Relaxed structures from a DFT study of an O vacancy holding one H in amorphous In-Zn oxide (In:Zn = 5:1)

They can include metastable forms and reference structures, such as a clean host or a free molecule. Learned potentials proposed many of the starting structures, and made any amorphous part.

A periodic cell (HIn60O101Zn12, charge +1), relaxed in HSE06:
174
Lattice="13.2354 0 0 0 13.2354 0 0 0 13.2354" pbc="T T T"
O 10.977 3.038 0.04
O 3.268 4.391 0.184
In 6.87 6.233 0.42
O 0.709 11.864 0.474
In 7.576 13.129 0.593
O 8.28 1.878 0.683
Zn 0.063 6.274 0.688
O 11.567 10.371 0.743
In 12.903 3.084 0.754
O 4.873 6.915 0.789
O 9.078 8.694 0.907
O 6.613 4.175 1.104
In 4.116 8.917 1.08
O 5.559 12.859 1.082
O 0.119 1.084 1.215
O 11.21 6.165 1.267
Zn 4.779 3.639 1.423
In 11.078 8.354 1.354
O 3.488 2.126 1.513
O 1.6 9.392 1.547
In 12.081 12.47 1.474
O 3.908 10.911 1.638
O 6.303 9.418 1.782
Zn 2.283 4.942 1.855
In 1.925 11.4 2.167
O 0.937 3.654 2.346
O 7.817 12.064 2.399
O 10.556 0.031 2.535
In 7.755 2.989 2.454
O 7.024 6.709 2.52
In 4.487 0.769 2.744
In 1.342 7.559 2.666
In 8.074 8.533 2.666
In 1.637 1.678 2.776
O 4.017 4.813 2.841
In 5.897 11.225 2.824
O 11.456 3.537 2.864
In 5.003 6.578 3.031
O 12.384 8.152 3.01
O 2.601 13.092 2.975
In 10.486 5.448 3.06
O 3.518 8.027 3.054
O 0.01 11.746 3.221
O 5.893 2.343 3.388
O 8.677 4.559 3.436
In 10.785 1.745 3.66
O 9.525 7.315 3.734
O 8.683 1.726 3.842
In 9.353 12.146 3.852
O 13.077 1.66 4.021
O 10.525 10.439 4.004
In 12.588 9.958 4.154
O 3.091 2.109 4.323
Zn 4.345 3.54 4.333
In 13.016 3.836 4.327
O 7.833 9.687 4.322
O 5.445 12.831 4.253
O 0.974 5.736 4.35
O 1.197 8.704 4.518
O 5.024 10.107 4.514
In 7.914 6.074 4.622
In 6.989 0.994 4.816
O 11.466 5.395 4.925
In 3.184 9.13 4.913
O 5.931 6.746 4.989
In 12.914 13.058 5.023
O 10.859 0.235 5.224
In 12.754 7.051 5.154
In 9.661 9.057 5.331
O 8.104 12.584 5.485
In 6.378 8.772 5.577
O 3.853 4.799 5.702
O 11.699 8.665 5.835
O 13.076 11.105 5.912
Zn 5.015 11.548 5.925
Zn 2.294 1.913 6.036
O 8.279 7.72 6.131
O 0.883 3.443 6.205
In 1.891 5.292 6.217
O 1.253 0.322 6.282
O 11.258 2.947 6.255
Zn 10.21 4.556 6.326
O 6.466 2.275 6.38
O 8.205 4.939 6.408
O 4.073 8.067 6.476
O 3.151 10.655 6.474
In 4.845 6.13 6.906
In 10.279 1.207 6.994
O 0.304 6.48 7.027
O 6.607 10.146 7.038
In 1.56 11.767 7.146
O 9.877 10.295 7.283
In 12.017 10.01 7.44
In 8.037 11.655 7.364
O 5.518 12.545 7.541
In 5.275 1.305 7.724
O 3.35 1.989 7.737
In 12.827 2.834 7.805
In 7.274 3.611 7.841
O 10.33 5.724 7.944
In 8.401 6.655 7.875
Zn 3.665 9.299 7.917
O 12.109 0.883 8.007
O 2.897 5.674 8.04
O 9.025 0.063 8.153
O 6.228 7.151 8.16
O 9.22 2.839 8.268
O 5.334 4.486 8.442
In 12.171 6.372 8.549
O 0.075 11.207 8.561
Zn 6.705 9.201 8.804
O 11.57 8.488 8.915
In 3.344 3.779 9.036
O 2.729 12.281 8.957
O 1.233 2.839 9.195
Zn 4.72 11.813 9.211
O 6.579 1.879 9.273
O 12.143 4.198 9.345
O 4.934 9.877 9.312
O 7.938 5.169 9.354
O 8.416 8.094 9.426
O 2.348 8.957 9.382
In 9.72 9.764 9.412
O 7.849 10.847 9.418
In 2.173 0.977 9.556
In 2.218 6.871 9.595
In 9.952 4.307 9.672
In 11.855 13.016 9.75
In 8.646 1.361 9.763
In 6.018 5.952 9.899
O 0.225 6.655 10.185
In 1.391 10.941 10.187
O 10.706 11.397 10.286
O 3.683 2.15 10.413
O 10.665 1.294 10.481
O 4.266 7.086 10.5
O 0.584 13.117 10.601
O 2.489 4.995 10.687
Zn 5.534 1.246 10.873
In 0.538 4.127 10.875
O 10.617 6.044 10.918
Zn 7.38 11.972 10.894
O 5.434 12.508 10.927
In 12.154 8.149 10.989
In 3.944 9.154 11.005
O 8.875 3.134 11.187
O 13.177 9.933 11.249
In 8.922 7.231 11.348
O 10.195 8.958 11.467
O 8.044 0.45 11.618
O 2.766 10.748 11.717
O 5.907 5.163 11.807
O 7.105 7.766 12.134
O 1.086 2.531 12.261
In 3.909 5.943 12.286
In 10.347 11.009 12.326
In 9.956 1.457 12.448
In 7.211 3.44 12.404
O 2.984 0.323 12.463
O 5.514 2.272 12.477
In 0.936 0.397 12.605
In 3.346 2.401 12.579
O 2.85 7.884 12.618
O 5.153 9.896 12.578
O 8.199 11.265 12.646
O 12.892 4.849 12.686
In 10.661 5.008 12.798
O 8.651 5.549 12.788
H 1.906 7.873 12.789
In 4.266 11.939 12.775
O 11.017 12.917 12.913
O 12.659 7.919 13.068
In 7.195 9.549 13.123
In 0.331 9.877 13.224

A periodic cell (HIn60O101Zn12, charge +1), relaxed in r2SCAN:
174
Lattice="13.2354 0 0 0 13.2354 0 0 0 13.2354" pbc="T T T"
O 3.373 4.351 0.171
In 6.819 6.249 0.407
O 0.791 11.852 0.511
In 7.59 13.181 0.57
O 8.391 1.917 0.674
O 11.668 10.357 0.722
In 12.974 3.214 0.825
O 4.762 7.015 0.767
O 9.099 8.757 0.886
O 5.553 12.976 0.95
O 6.62 4.191 1.135
In 4.199 9.04 1.238
O 0.099 1.137 1.293
O 10.965 6.238 1.258
In 11.156 8.344 1.25
Zn 4.821 3.552 1.444
O 3.491 2.055 1.488
O 1.822 9.387 1.488
In 12.131 12.38 1.456
Zn 2.396 5.06 1.705
O 6.332 9.439 1.802
O 3.997 11.055 1.771
In 1.965 11.428 2.229
O 1.073 3.788 2.329
O 7.774 12.15 2.429
O 10.494 13.175 2.37
In 7.748 2.987 2.459
O 7.013 6.719 2.501
In 1.405 7.561 2.504
In 4.504 0.656 2.677
In 8.128 8.522 2.658
In 1.647 1.774 2.819
O 4.053 4.782 2.829
O 11.486 3.541 2.87
In 10.449 5.444 3.046
O 12.427 8.085 2.973
In 6.025 11.146 3.037
In 4.999 6.564 3.052
O 3.574 8.064 3.133
O 2.564 13.145 3.07
O 0.02 11.697 3.235
In 10.772 1.668 3.419
O 5.864 2.309 3.361
O 8.665 4.524 3.507
H 1.057 4.912 3.527
O 8.69 1.678 3.811
O 9.499 7.325 3.793
In 9.346 12.155 3.849
O 13.034 1.643 4.032
O 10.489 10.415 3.968
In 12.559 9.912 4.142
Zn 4.331 3.542 4.343
O 7.731 9.721 4.3
O 5.414 12.812 4.308
O 3.03 2.183 4.391
O 0.823 5.373 4.385
O 1.171 8.543 4.498
In 7.891 6.072 4.643
O 4.973 10.09 4.601
In 12.661 3.624 4.749
In 6.958 0.992 4.808
O 11.341 5.405 4.974
O 5.899 6.696 5.018
In 12.696 7.035 5.017
In 3.125 9.088 4.982
In 12.915 13.028 5.026
O 10.835 0.218 5.102
In 9.606 9.082 5.346
O 8.093 12.591 5.497
In 6.314 8.726 5.636
O 3.784 4.82 5.702
O 11.665 8.652 5.804
O 13.09 11.063 5.904
Zn 4.959 11.512 6.006
Zn 2.31 1.887 6.105
O 8.232 7.742 6.15
O 1.254 0.308 6.276
O 11.258 2.96 6.28
In 1.85 5.185 6.339
O 6.441 2.28 6.376
O 0.84 3.347 6.402
Zn 10.108 4.522 6.386
O 8.159 4.945 6.441
O 4.085 8.074 6.538
O 3.112 10.629 6.533
In 10.213 1.16 6.888
O 0.252 6.438 6.87
In 4.791 6.11 6.964
O 6.529 10.125 7.086
In 1.544 11.783 7.2
O 9.822 10.305 7.259
In 11.975 10.015 7.415
In 7.939 11.661 7.383
O 5.542 12.528 7.583
In 5.274 1.303 7.761
O 3.349 1.979 7.776
O 12.044 0.757 7.892
In 7.263 3.594 7.87
In 8.381 6.66 7.892
In 12.815 2.674 7.979
O 10.315 5.722 7.96
Zn 3.631 9.273 7.994
O 9.004 0.046 8.13
O 2.843 5.699 8.131
O 9.255 2.843 8.207
O 6.225 7.152 8.16
O 5.324 4.481 8.451
In 12.18 6.384 8.471
O 13.227 11.26 8.573
O 11.53 8.496 8.868
Zn 6.638 9.168 8.857
O 2.751 12.211 9.032
In 3.33 3.755 9.066
O 6.633 1.88 9.275
O 1.23 2.675 9.332
Zn 4.764 11.777 9.254
O 12.151 4.17 9.356
O 7.946 5.152 9.383
O 2.285 8.99 9.414
O 4.886 9.849 9.411
In 9.665 9.764 9.399
O 7.778 10.835 9.432
O 8.37 8.089 9.452
In 8.716 1.358 9.739
In 9.976 4.311 9.687
In 11.874 12.935 9.703
In 2.281 0.878 9.832
In 2.19 6.877 9.831
In 6.034 5.946 9.919
O 0.143 6.655 10.139
In 1.355 10.904 10.182
O 10.574 11.437 10.253
O 10.758 1.309 10.418
O 3.823 2.164 10.428
O 4.334 7.099 10.473
O 0.557 13.057 10.641
O 2.484 4.89 10.709
Zn 5.665 1.254 10.918
In 0.522 4.039 10.898
O 10.63 6.09 10.914
Zn 7.444 11.987 10.908
In 12.115 8.175 10.955
O 5.46 12.509 10.952
In 3.861 9.084 11.104
O 8.943 3.105 11.161
O 13.006 10.057 11.22
In 8.895 7.222 11.369
O 10.168 8.963 11.463
O 8.084 0.473 11.601
O 5.904 5.175 11.843
O 2.588 10.599 11.899
O 2.307 7.451 12.129
O 2.907 0.298 12.221
O 7.078 7.802 12.159
O 1.116 2.527 12.332
In 3.876 5.968 12.272
In 10.461 11.001 12.309
In 10.07 1.476 12.417
In 7.298 3.493 12.418
O 5.603 2.273 12.524
In 0.822 0.419 12.649
In 3.397 2.377 12.571
O 5.098 9.92 12.628
O 13.023 4.965 12.685
O 8.609 5.481 12.74
O 8.262 11.314 12.665
In 10.737 5.093 12.799
In 4.255 11.971 12.772
O 11.235 12.947 12.806
O 12.721 7.966 13.02
Zn 0.828 6.558 13.082
In 7.227 9.603 13.131
In 0.642 9.839 13.057
O 11.099 3.1 13.199

A periodic cell (HIn60O101Zn12, charge +1), relaxed in HSE06:
174
Lattice="13.2354 0 0 0 13.2354 0 0 0 13.2354" pbc="T T T"
O 3.397 4.359 0.167
In 6.821 6.241 0.4
O 0.747 11.867 0.471
In 7.611 13.157 0.558
O 8.396 1.885 0.679
O 11.66 10.361 0.698
In 13 3.199 0.795
O 4.773 7.065 0.767
O 5.586 12.987 0.842
O 9.127 8.814 0.937
O 6.643 4.181 1.121
O 0.121 1.135 1.274
O 10.928 6.244 1.283
In 11.168 8.346 1.256
In 4.275 9.117 1.254
In 12.117 12.394 1.421
O 3.519 2.029 1.47
Zn 4.847 3.523 1.459
O 1.69 9.418 1.536
O 3.845 11.116 1.51
Zn 2.418 5.037 1.72
O 6.351 9.53 1.847
In 1.917 11.463 2.185
O 1.076 3.769 2.297
O 7.878 12.169 2.428
O 10.583 13.203 2.45
In 4.554 0.541 2.548
In 7.749 2.968 2.452
O 6.993 6.73 2.471
In 1.416 7.58 2.494
In 8.134 8.471 2.657
In 1.674 1.774 2.818
O 4.097 4.796 2.819
O 11.473 3.555 2.93
In 4.992 6.596 3.033
O 12.406 8.1 2.994
O 2.594 13.147 3.041
In 10.439 5.435 3.07
O 3.606 8.131 3.106
O 13.233 11.698 3.222
O 5.872 2.248 3.3
In 6.34 11.087 3.307
In 10.775 1.702 3.467
O 8.635 4.537 3.482
H 1.047 4.92 3.535
O 8.696 1.691 3.829
O 9.467 7.305 3.826
In 9.43 12.196 3.88
O 13.037 1.653 4.036
O 10.481 10.414 4.023
In 12.554 9.913 4.139
O 5.441 12.789 4.244
Zn 4.262 3.559 4.33
O 7.714 9.655 4.309
O 2.94 2.25 4.419
O 0.8 5.336 4.401
O 1.187 8.51 4.502
O 4.991 10.081 4.643
In 7.879 6.051 4.662
In 6.952 0.986 4.78
In 12.664 3.622 4.777
O 11.342 5.423 4.985
O 5.908 6.696 4.998
In 12.711 7.036 5.015
In 3.131 9.077 4.98
In 12.912 13.024 4.987
O 10.839 0.247 5.157
In 9.618 9.049 5.36
O 8.02 12.495 5.419
O 3.752 4.879 5.68
In 6.296 8.685 5.704
O 11.674 8.643 5.81
O 13.065 11.068 5.888
Zn 4.915 11.509 6.021
Zn 2.268 1.883 6.132
O 8.234 7.74 6.175
O 1.233 0.284 6.252
O 11.268 2.977 6.312
O 6.474 2.256 6.365
O 0.818 3.362 6.446
Zn 10.134 4.553 6.409
In 1.836 5.182 6.359
O 8.173 4.944 6.452
O 4.105 8.071 6.526
O 3.07 10.607 6.524
In 10.254 1.196 6.942
O 0.241 6.43 6.873
In 4.772 6.099 6.971
O 6.559 10.133 7.087
In 1.52 11.781 7.19
O 9.831 10.298 7.262
In 11.974 10.013 7.406
In 7.983 11.646 7.354
O 5.474 12.548 7.56
In 5.276 1.319 7.742
O 3.376 2.026 7.746
In 7.275 3.583 7.864
In 8.373 6.654 7.909
O 12.046 0.781 7.966
In 12.823 2.686 8.018
O 10.316 5.733 7.996
Zn 3.615 9.256 7.988
O 8.96 0.085 8.075
O 2.841 5.691 8.141
O 6.217 7.134 8.145
O 9.262 2.853 8.241
O 5.323 4.473 8.435
In 12.18 6.4 8.472
O 0.008 11.225 8.56
O 11.52 8.505 8.864
Zn 6.652 9.197 8.864
O 2.712 12.223 9.022
In 3.327 3.74 9.068
O 6.631 1.886 9.248
Zn 4.727 11.778 9.228
O 1.232 2.639 9.351
O 12.156 4.164 9.385
O 7.932 5.147 9.377
O 2.296 8.957 9.412
O 4.883 9.848 9.39
In 9.67 9.758 9.403
O 7.812 10.849 9.412
O 8.364 8.087 9.461
In 8.702 1.352 9.738
In 9.97 4.319 9.707
In 11.873 12.939 9.753
In 2.281 0.859 9.885
In 6.014 5.924 9.897
In 2.189 6.861 9.854
O 0.133 6.689 10.124
In 1.364 10.875 10.166
O 10.611 11.409 10.263
O 10.716 1.276 10.447
O 3.821 2.16 10.415
O 4.341 7.091 10.484
O 2.472 4.875 10.694
O 0.542 13.049 10.671
Zn 5.691 1.24 10.918
In 0.533 4.02 10.898
O 10.611 6.068 10.938
In 12.109 8.193 10.945
Zn 7.402 11.977 10.896
O 5.432 12.501 10.918
In 3.884 9.079 11.088
O 8.935 3.108 11.17
O 13.045 10.027 11.213
In 8.899 7.218 11.37
O 10.164 8.957 11.457
O 8.025 0.479 11.565
O 5.915 5.208 11.838
O 2.61 10.587 11.849
O 2.302 7.412 12.112
O 2.922 0.315 12.182
O 7.137 7.818 12.223
O 1.135 2.53 12.328
In 3.893 5.989 12.296
In 10.418 10.996 12.316
In 10.042 1.505 12.429
In 7.296 3.516 12.407
O 5.606 2.32 12.481
In 3.428 2.394 12.558
O 5.14 9.893 12.595
O 8.247 11.311 12.649
In 0.876 0.431 12.657
O 13.015 4.948 12.669
O 8.611 5.48 12.742
In 4.244 11.945 12.732
In 10.733 5.096 12.827
O 11.093 12.939 12.858
Zn 0.798 6.559 13.027
O 12.689 7.962 13.008
In 0.603 9.844 13.068
O 11.102 3.107 13.225
In 7.235 9.618 13.17

A periodic cell (HIn60O101Zn12, charge +1), relaxed in r2SCAN:
174
Lattice="13.2354 0 0 0 13.2354 0 0 0 13.2354" pbc="T T T"
O 3.371 4.287 0.082
In 6.848 6.254 0.37
O 0.782 11.742 0.641
In 7.526 13.164 0.6
O 8.378 1.87 0.666
O 4.768 6.939 0.726
O 11.596 10.356 0.741
In 12.882 3.155 0.8
O 9.084 8.727 0.872
O 6.763 4.191 1.07
O 5.478 12.924 1.05
Zn 5.02 3.408 1.205
O 11.042 6.252 1.224
In 4.16 8.94 1.184
O 1.93 9.006 1.214
O 0.005 1.074 1.267
In 11.161 8.354 1.268
O 3.419 2.133 1.476
In 12.038 12.374 1.493
O 3.872 10.955 1.716
O 6.292 9.442 1.781
Zn 2.641 4.164 1.872
O 0.941 3.64 2.352
In 1.887 11.29 2.422
O 7.689 12.131 2.443
O 10.368 13.21 2.352
In 7.794 2.968 2.451
O 7.013 6.727 2.459
In 8.098 8.551 2.644
O 4.283 4.611 2.744
In 4.398 0.756 2.763
O 11.431 3.516 2.791
In 1.467 1.593 2.852
In 1.407 7.934 2.887
In 5.843 11.206 2.911
In 10.441 5.446 2.981
In 5.003 6.486 3.012
O 2.533 13.099 2.99
O 3.572 7.968 3.122
O 12.532 8.147 3.059
O 5.895 2.277 3.325
O 13.062 11.934 3.3
In 10.732 1.665 3.461
O 8.667 4.54 3.467
O 9.524 7.342 3.737
In 9.275 12.133 3.835
O 8.666 1.715 3.876
O 1.503 9.846 3.906
O 10.447 10.411 3.929
O 12.944 1.649 4.072
In 12.516 10.077 4.165
O 3.06 2.127 4.283
O 7.758 9.692 4.318
O 5.324 12.821 4.32
Zn 4.41 3.486 4.36
H 0.666 5.151 4.384
In 12.77 3.702 4.585
In 7.908 6.08 4.612
O 4.963 10.087 4.554
In 6.923 0.957 4.788
O 11.323 5.411 4.898
O 1.507 7.287 4.926
O 5.907 6.678 4.971
In 3.117 9.069 5.02
O 10.735 0.219 5.133
In 12.613 7.002 5.214
In 12.806 13.098 5.169
In 9.597 9.076 5.333
O 8.009 12.543 5.469
O 3.765 4.819 5.605
In 6.304 8.724 5.59
O 11.698 8.735 5.789
Zn 2.329 1.942 6.041
O 13.017 11.129 5.973
Zn 4.945 11.511 5.965
In 1.815 5.399 6.149
O 8.245 7.702 6.122
O 11.307 2.984 6.202
O 1.278 0.336 6.254
O 6.379 2.254 6.349
O 0.942 3.41 6.319
Zn 10.138 4.526 6.332
O 8.163 4.906 6.392
O 4.166 8.096 6.537
O 3.129 10.623 6.573
In 10.186 1.216 6.901
In 4.785 6.085 6.895
O 0.054 6.225 7.042
O 6.526 10.078 7.083
O 9.784 10.308 7.24
In 1.552 11.792 7.164
In 7.876 11.659 7.367
In 11.928 10.058 7.453
O 5.547 12.49 7.587
O 3.346 1.948 7.736
In 5.261 1.263 7.771
In 12.849 2.739 7.829
In 7.236 3.568 7.81
O 12.046 0.795 7.85
O 10.277 5.67 7.949
In 8.36 6.616 7.862
O 2.824 5.713 8.012
Zn 3.662 9.279 7.99
O 8.976 0.027 8.094
O 6.218 7.092 8.129
O 9.221 2.795 8.171
O 5.279 4.438 8.392
O 0 11.282 8.578
In 12.081 6.312 8.691
Zn 6.612 9.116 8.831
O 11.469 8.516 8.859
In 3.265 3.737 8.961
O 2.757 12.2 9.017
O 6.597 1.862 9.288
O 1.204 2.613 9.254
O 7.909 5.088 9.341
Zn 4.77 11.753 9.274
O 12.133 4.113 9.367
O 8.347 8.075 9.403
O 2.277 8.973 9.378
O 4.889 9.825 9.429
In 9.583 9.8 9.372
O 7.717 10.848 9.436
In 8.668 1.296 9.72
In 9.931 4.245 9.652
In 2.185 6.846 9.712
In 11.881 12.946 9.669
In 2.257 0.852 9.787
In 5.999 5.879 9.871
In 1.37 10.905 10.155
O 10.574 11.434 10.225
O 0.138 6.802 10.265
O 10.704 1.262 10.405
O 3.786 2.143 10.411
O 4.318 7.036 10.423
O 2.387 4.851 10.601
O 0.553 13.053 10.646
O 10.617 6.073 10.805
In 0.495 3.858 10.865
In 12.052 8.386 10.905
Zn 7.37 11.97 10.931
Zn 5.637 1.239 10.954
O 5.402 12.499 10.995
O 8.912 3.059 11.119
In 3.838 9.028 11.084
O 12.982 10.198 11.248
In 8.882 7.221 11.307
O 10.083 9.007 11.434
O 8.003 0.472 11.599
O 5.913 5.138 11.813
O 2.564 10.561 11.873
O 2.323 7.404 12.025
O 7.066 7.795 12.119
In 3.858 5.928 12.243
O 2.875 0.238 12.269
O 1.063 2.428 12.334
In 10.421 11.023 12.3
In 10.028 1.445 12.408
In 7.311 3.485 12.357
Zn 0.648 6.579 12.428
In 3.32 2.315 12.525
O 5.571 2.276 12.592
O 12.998 4.901 12.598
O 5.071 9.874 12.605
In 0.797 0.289 12.687
In 10.761 5.131 12.735
O 8.65 5.517 12.672
O 8.221 11.318 12.677
In 4.186 11.903 12.839
O 11.225 12.938 12.804
O 12.66 8 12.944
In 0.679 9.812 13.034
O 11.047 3.112 13.113
In 7.206 9.582 13.117

A periodic cell (HIn60O101Zn12, charge +1), relaxed in HSE06:
174
Lattice="13.2354 0 0 0 13.2354 0 0 0 13.2354" pbc="T T T"
O 3.382 4.296 0.025
In 6.853 6.261 0.372
O 0.778 11.697 0.643
In 7.517 13.147 0.597
O 8.368 1.832 0.683
In 12.929 3.111 0.699
O 4.77 6.951 0.718
O 11.566 10.356 0.728
O 9.093 8.755 0.91
O 6.777 4.189 1.048
O 5.478 12.897 1.048
O 0.007 1.044 1.231
Zn 5.026 3.444 1.198
O 1.944 8.915 1.185
In 4.156 8.935 1.192
O 11.025 6.25 1.251
In 11.169 8.354 1.258
O 3.466 2.163 1.438
In 12.019 12.357 1.478
O 3.842 10.942 1.707
Zn 2.638 4.16 1.807
O 6.282 9.456 1.796
O 0.933 3.616 2.256
In 7.782 2.971 2.444
O 6.992 6.742 2.439
In 1.879 11.318 2.43
O 7.695 12.107 2.426
O 10.409 13.182 2.438
O 4.256 4.651 2.718
In 8.091 8.536 2.654
In 4.391 0.797 2.753
In 1.437 1.62 2.851
O 11.386 3.511 2.901
In 1.405 7.955 2.9
In 5.822 11.239 2.877
O 2.524 13.146 2.89
In 10.425 5.432 3.006
In 5.005 6.501 3.022
O 12.533 8.202 3.034
O 3.585 7.981 3.138
O 5.887 2.298 3.32
O 13.066 11.916 3.282
O 8.625 4.562 3.448
In 10.706 1.66 3.497
O 9.5 7.324 3.757
In 9.253 12.114 3.841
O 8.639 1.711 3.851
O 1.531 9.859 3.899
O 10.449 10.428 3.988
O 12.949 1.652 4.076
In 12.508 10.076 4.165
O 3.033 2.138 4.259
Zn 4.356 3.521 4.329
O 7.786 9.661 4.329
O 5.323 12.853 4.28
H 0.657 5.075 4.379
In 12.727 3.689 4.641
In 7.913 6.08 4.641
O 4.997 10.122 4.551
In 6.921 0.97 4.783
O 11.308 5.437 4.924
O 1.461 7.244 4.884
O 5.929 6.701 4.967
In 3.161 9.116 4.992
In 12.797 13.083 5.127
O 10.745 0.261 5.186
In 12.611 6.997 5.236
In 9.607 9.055 5.341
O 7.993 12.54 5.458
O 3.755 4.87 5.581
In 6.325 8.742 5.588
O 11.706 8.73 5.792
Zn 2.308 1.933 6.032
O 13.004 11.131 5.962
Zn 4.965 11.535 5.962
O 1.258 0.318 6.221
In 1.805 5.39 6.152
O 8.257 7.704 6.152
O 11.323 2.996 6.263
O 6.429 2.239 6.366
O 0.939 3.41 6.352
Zn 10.155 4.545 6.377
O 8.178 4.911 6.411
O 4.17 8.116 6.504
O 3.118 10.641 6.562
In 4.772 6.107 6.886
In 10.224 1.221 6.963
O 0.054 6.222 7.051
O 6.548 10.102 7.069
In 1.537 11.799 7.155
O 9.8 10.304 7.255
In 11.932 10.059 7.448
In 7.918 11.659 7.357
O 5.521 12.517 7.585
O 3.386 2.005 7.679
In 5.272 1.285 7.768
In 7.252 3.568 7.816
O 12.048 0.81 7.947
In 12.864 2.735 7.86
In 8.355 6.616 7.88
O 2.831 5.728 8
O 10.277 5.684 7.994
Zn 3.657 9.283 7.97
O 8.968 0.044 8.102
O 6.212 7.09 8.122
O 9.234 2.802 8.211
O 5.281 4.445 8.375
O 0.02 11.255 8.565
In 12.089 6.309 8.699
Zn 6.625 9.136 8.816
In 3.275 3.725 8.939
O 11.473 8.524 8.862
O 2.726 12.218 9.016
O 6.604 1.875 9.277
O 1.215 2.572 9.259
O 7.898 5.086 9.34
Zn 4.744 11.761 9.254
O 12.147 4.109 9.376
O 8.352 8.069 9.417
O 2.298 8.959 9.372
O 4.891 9.831 9.41
In 9.597 9.788 9.378
O 7.749 10.846 9.418
In 8.663 1.3 9.738
In 9.928 4.256 9.674
In 2.192 6.839 9.714
In 11.873 12.945 9.738
In 2.24 0.834 9.848
In 5.985 5.87 9.846
In 1.384 10.879 10.135
O 0.134 6.826 10.249
O 10.613 11.395 10.256
O 3.785 2.118 10.386
O 4.329 7.04 10.425
O 10.669 1.231 10.465
O 2.381 4.837 10.547
O 0.544 13.028 10.697
In 0.521 3.847 10.84
O 10.602 6.038 10.835
In 12.058 8.409 10.9
Zn 7.341 11.946 10.919
Zn 5.69 1.207 10.957
O 5.381 12.473 10.987
O 8.909 3.068 11.142
In 3.858 9.03 11.062
O 13.044 10.165 11.249
In 8.889 7.217 11.315
O 10.089 8.99 11.437
O 7.929 0.471 11.574
O 5.926 5.169 11.798
O 2.585 10.553 11.851
O 2.316 7.373 11.986
In 3.878 5.959 12.245
O 7.1 7.806 12.153
O 2.912 0.236 12.273
O 1.092 2.402 12.298
In 7.295 3.522 12.33
In 10.365 11.009 12.327
In 9.996 1.464 12.447
Zn 0.625 6.57 12.396
In 3.368 2.32 12.496
O 5.585 2.3 12.552
O 12.991 4.873 12.555
O 5.065 9.854 12.61
In 0.875 0.253 12.72
O 8.651 5.53 12.683
O 8.182 11.305 12.668
In 10.753 5.126 12.768
In 4.199 11.88 12.831
O 12.654 7.998 12.934
O 11.084 12.921 12.868
In 0.726 9.778 13.024
In 7.196 9.576 13.15
O 11.031 3.116 13.178
